Relaxed structures: Cs4Li4PoTe3

In Cs4Li4PoTe3, every Po atom was replaced by S or Se. Each began in the structure of Cs4Li4PoTe3, and the atoms and the lattice relaxed within its symmetry.

Cs4Li4Te3S (I4mm), relaxed in PBEsol:
{"group": "I4mm", "cell": {"a": 6.88, "c": 16.121}, "sites": [["Cs", "2a", 0, 0, 0.0802], ["Cs", "2a", 0, 0, 0.5763], ["Cs", "4b", 0, 0.5, 0.4174], ["Li", "8c", 0.2294, 0.2294, 0.7544], ["S", "2a", 0, 0, 0.828], ["Te", "2a", 0, 0, 0.3366], ["Te", "4b", 0, 0.5, 0.1633]]}

Cs4Li4Te3Se (I4mm), relaxed in PBEsol:
{"group": "I4mm", "cell": {"a": 6.929, "c": 16.197}, "sites": [["Cs", "2a", 0, 0, 0.0798], ["Cs", "2a", 0, 0, 0.5779], ["Cs", "4b", 0, 0.5, 0.4181], ["Li", "8c", 0.238, 0.238, 0.7527], ["Se", "2a", 0, 0, 0.8333], ["Te", "2a", 0, 0, 0.3367], ["Te", "4b", 0, 0.5, 0.1627]]}
